Relaxed surfaces of CuInMg2W4O16 (C2)

Miller indices refer to the conventional cell with roughly a = 10.4 Å, b = 9.4 Å, c = 7.2 Å, beta = 106.8°. A slab's termination, or an adsorbate's site, needn't be the most stable one. Unless it was free, the lattice is the bulk crystal's, which may come from another functional.

A (100) slab (2 Cu, 2 In, 4 Mg, 32 O and 8 W atoms), relaxed in r2SCAN with the first 28 atoms held:
48
Lattice="7.1517 0 0 0 9.538 0 0 0 26.7455" pbc="T T F"
Cu 5.656 1.863 10.892
W 2.08 2.411 10.892
W 2.08 7.168 10.892
In 5.656 7.812 10.892
O 3.541 1.438 11.327
O 3.586 8.086 11.334
O 5.783 3.354 12.222
O 1.724 3.41 12.311
O 1.726 6.161 12.273
O 5.848 6.257 12.272
O 5.782 9.426 12.331
O 1.657 9.465 12.846
Mg 3.69 0.04 12.917
W 5.631 4.765 13.21
W 0.025 9.534 13.536
Mg 1.966 4.809 13.829
O 3.998 4.696 13.899
O 7.025 4.657 14.415
O 3.932 8.179 14.434
O 3.93 1.392 14.472
O 6.959 1.488 14.474
O 7.025 8.123 14.524
O 2.07 3.317 15.411
O 2.115 6.207 15.418
W 3.576 2.399 15.853
In 0 3.043 15.853
Cu 0 6.632 15.853
W 3.576 7.18 15.853
O 4.19 4.823 7.43
O 0.173 4.875 7.659
Mg 2.207 4.763 8.13
W 5.684 4.926 8.428
O 5.537 6.498 9.321
O 2.386 3.345 9.412
O 5.612 3.58 9.522
O 2.417 6.199 9.471
O 0.581 8.075 10.526
O 0.57 1.513 10.637
O 5.085 6.281 16.108
O 5.075 3.306 16.219
O 0.043 8.349 17.223
O 3.238 1.43 17.274
O 3.27 8.114 17.334
O 0.119 1.729 17.424
W 7.123 0.157 18.318
Mg 3.449 9.532 18.615
O 5.483 0.106 19.087
O 1.465 0.054 19.315

A (100) slab (2 Cu, 2 In, 4 Mg, 32 O and 8 W atoms), relaxed in r2SCAN with the first 24 atoms held:
48
Lattice="7.1517 0 0 0 9.538 0 0 0 26.7455" pbc="T T F"
O 4.19 4.823 6.18
O 0.173 4.875 6.409
Mg 2.207 4.763 6.88
W 5.684 4.926 7.178
O 5.537 6.498 8.071
O 2.386 3.345 8.162
O 2.417 6.199 8.221
O 5.612 3.58 8.272
O 0.581 8.075 9.276
O 0.57 1.513 9.387
Cu 5.656 1.863 9.642
W 2.08 2.411 9.642
W 2.08 7.168 9.642
In 5.656 7.812 9.642
O 3.541 1.438 10.077
O 3.586 8.086 10.084
O 5.783 3.354 10.972
O 1.726 6.161 11.023
O 5.848 6.257 11.022
O 1.724 3.41 11.061
O 5.782 9.426 11.081
O 1.657 9.465 11.596
Mg 3.69 0.04 11.667
W 5.631 4.765 11.96
W 0.04 9.476 12.281
O 3.971 4.661 12.572
Mg 1.948 4.794 12.572
O 3.901 1.478 13.07
O 7.079 7.975 13.117
O 7.05 4.552 13.155
O 3.852 8.268 13.169
O 6.984 1.303 13.409
O 2.17 6.152 14.187
O 2.08 3.357 14.307
W 3.616 2.388 14.529
W 3.693 7.112 14.498
In 0.003 2.988 14.6
O 5.239 6.236 14.573
Cu 0.117 6.725 14.641
O 5.098 3.297 14.945
O 0.15 8.453 15.821
O 3.357 1.281 15.865
O 3.509 7.936 16.059
O 0.186 1.809 16.277
W 0.084 0.167 17.03
Mg 3.579 9.436 17.269
O 5.603 0.035 17.803
O 1.603 9.523 17.981

A (100) slab with CO added as an adsorbate (1 C, 2 Cu, 2 In, 4 Mg, 33 O and 8 W atoms), relaxed in r2SCAN with the first 24 atoms held:
50
Lattice="7.1517 0 0 0 9.538 0 0 0 26.7455" pbc="T T F"
O 4.19 4.823 6.18
O 0.173 4.875 6.409
Mg 2.207 4.763 6.88
W 5.684 4.926 7.178
O 5.537 6.498 8.071
O 2.386 3.345 8.162
O 2.417 6.199 8.221
O 5.612 3.58 8.272
O 0.581 8.075 9.276
O 0.57 1.513 9.387
Cu 5.656 1.863 9.642
W 2.08 2.411 9.642
W 2.08 7.168 9.642
In 5.656 7.812 9.642
O 3.541 1.438 10.077
O 3.586 8.086 10.084
O 5.783 3.354 10.972
O 1.726 6.161 11.023
O 5.848 6.257 11.022
O 1.724 3.41 11.061
O 5.782 9.426 11.081
O 1.657 9.465 11.596
Mg 3.69 0.04 11.667
W 5.631 4.765 11.96
W 0.045 9.451 12.309
O 3.982 4.598 12.573
Mg 1.953 4.806 12.55
O 3.847 1.565 12.997
O 7.043 4.576 13.148
O 7.143 7.99 13.241
O 3.926 8.439 13.232
O 7.024 1.318 13.386
O 2.337 6.197 14.009
O 2.029 3.431 14.284
W 3.561 2.449 14.466
O 5.205 6.301 14.547
W 3.695 7.227 14.494
In 7.114 3.036 14.579
O 5.054 3.314 14.927
Cu 7.006 6.985 15.067
O 6.811 8.925 15.712
O 3.239 1.31 15.767
O 3.381 7.949 16.105
C 0.751 6.032 16.27
O 0.026 2.13 16.427
W 6.947 0.458 17.073
O 1.263 5.414 17.079
Mg 3.348 9.524 17.229
O 1.345 0.054 17.9
O 5.344 0.304 17.891

A (100) slab (2 Cu, 2 In, 4 Mg, 32 O and 8 W atoms), relaxed in r2SCAN with the first 24 atoms held:
48
Lattice="7.1517 0 0 0 9.538 0 0 0 26.7455" pbc="T T F"
O 4.19 4.823 6.18
O 0.173 4.875 6.409
Mg 2.207 4.763 6.88
W 5.684 4.926 7.178
O 5.537 6.498 8.071
O 2.386 3.345 8.162
O 2.417 6.199 8.221
O 5.612 3.58 8.272
O 0.581 8.075 9.276
O 0.57 1.513 9.387
Cu 5.656 1.863 9.642
W 2.08 2.411 9.642
W 2.08 7.168 9.642
In 5.656 7.812 9.642
O 3.541 1.438 10.077
O 3.586 8.086 10.084
O 5.783 3.354 10.972
O 1.726 6.161 11.023
O 5.848 6.257 11.022
O 1.724 3.41 11.061
O 5.782 9.426 11.081
O 1.657 9.465 11.596
Mg 3.69 0.04 11.667
W 5.631 4.765 11.96
W 0.043 9.474 12.29
O 3.978 4.621 12.576
Mg 1.944 4.813 12.57
O 3.915 1.517 13.029
O 7.043 4.566 13.148
O 7.098 7.983 13.153
O 3.83 8.341 13.229
O 7.007 1.284 13.447
O 2.234 6.144 14.133
O 2.075 3.382 14.275
W 3.617 2.423 14.485
W 3.609 7.177 14.547
In 0.005 3.025 14.572
O 5.114 6.194 14.623
O 5.104 3.3 14.941
Cu 6.472 7.39 15.011
O 3.334 1.302 15.809
O 0.245 8.759 15.831
O 3.383 7.963 16.141
O 0.2 2.062 16.389
W 0.101 0.412 17.106
Mg 3.556 9.527 17.265
O 5.604 0.203 17.82
O 1.603 0.194 18.068

A (100) slab (2 Cu, 2 In, 4 Mg, 32 O and 8 W atoms), relaxed in HSE06+D4 with the first 24 atoms held:
48
Lattice="7.1517 0 0 0 9.538 0 0 0 26.7455" pbc="T T F"
O 4.19 4.823 6.18
O 0.173 4.875 6.409
Mg 2.207 4.763 6.88
W 5.684 4.926 7.178
O 5.537 6.498 8.071
O 2.386 3.345 8.162
O 2.417 6.199 8.221
O 5.612 3.58 8.272
O 0.581 8.075 9.276
O 0.57 1.513 9.387
Cu 5.656 1.863 9.642
W 2.08 2.411 9.642
W 2.08 7.168 9.642
In 5.656 7.812 9.642
O 3.541 1.438 10.077
O 3.586 8.086 10.084
O 5.783 3.354 10.972
O 1.726 6.161 11.023
O 5.848 6.257 11.022
O 1.724 3.41 11.061
O 5.782 9.426 11.081
O 1.657 9.465 11.596
Mg 3.69 0.04 11.667
W 5.631 4.765 11.96
W 0.045 9.479 12.273
O 3.982 4.633 12.557
Mg 1.947 4.811 12.553
O 3.903 1.496 13.031
O 7.035 4.568 13.145
O 7.095 7.998 13.124
O 3.829 8.312 13.196
O 7.01 1.288 13.417
O 2.221 6.142 14.108
O 2.077 3.371 14.246
W 3.613 2.418 14.465
In 0.007 3.017 14.541
W 3.591 7.17 14.516
O 5.076 6.189 14.631
O 5.104 3.282 14.896
Cu 6.49 7.347 15.026
O 3.33 1.321 15.796
O 0.232 8.808 15.79
O 3.359 7.983 16.087
O 0.188 2.079 16.362
W 0.088 0.433 17.07
Mg 3.538 9.531 17.222
O 5.597 0.215 17.772
O 1.58 0.206 18.029

A (100) slab with CO added as an adsorbate (1 C, 2 Cu, 2 In, 4 Mg, 33 O and 8 W atoms), relaxed in HSE06+D4 with the first 24 atoms held:
50
Lattice="7.1517 0 0 0 9.538 0 0 0 26.7455" pbc="T T F"
O 4.19 4.823 6.18
O 0.173 4.875 6.409
Mg 2.207 4.763 6.88
W 5.684 4.926 7.178
O 5.537 6.498 8.071
O 2.386 3.345 8.162
O 2.417 6.199 8.221
O 5.612 3.58 8.272
O 0.581 8.075 9.276
O 0.57 1.513 9.387
Cu 5.656 1.863 9.642
W 2.08 2.411 9.642
W 2.08 7.168 9.642
In 5.656 7.812 9.642
O 3.541 1.438 10.077
O 3.586 8.086 10.084
O 5.783 3.354 10.972
O 1.726 6.161 11.023
O 5.848 6.257 11.022
O 1.724 3.41 11.061
O 5.782 9.426 11.081
O 1.657 9.465 11.596
Mg 3.69 0.04 11.667
W 5.631 4.765 11.96
W 0.048 9.454 12.289
Mg 1.954 4.801 12.535
O 3.986 4.609 12.555
O 3.844 1.548 12.995
O 7.035 4.573 13.144
O 7.133 8.002 13.204
O 3.9 8.414 13.208
O 7.022 1.314 13.363
O 2.328 6.183 14.004
O 2.032 3.412 14.262
W 3.563 2.441 14.447
In 7.116 3.016 14.541
O 5.185 6.301 14.533
W 3.681 7.215 14.47
O 5.057 3.298 14.887
Cu 7.005 6.943 15.049
O 3.252 1.316 15.749
O 6.874 8.95 15.681
O 3.366 7.95 16.066
C 0.787 6.03 16.3
O 0.036 2.141 16.393
W 6.976 0.47 17.035
O 1.321 5.44 17.101
Mg 3.365 9.522 17.19
O 5.372 0.296 17.833
O 1.365 0.077 17.87
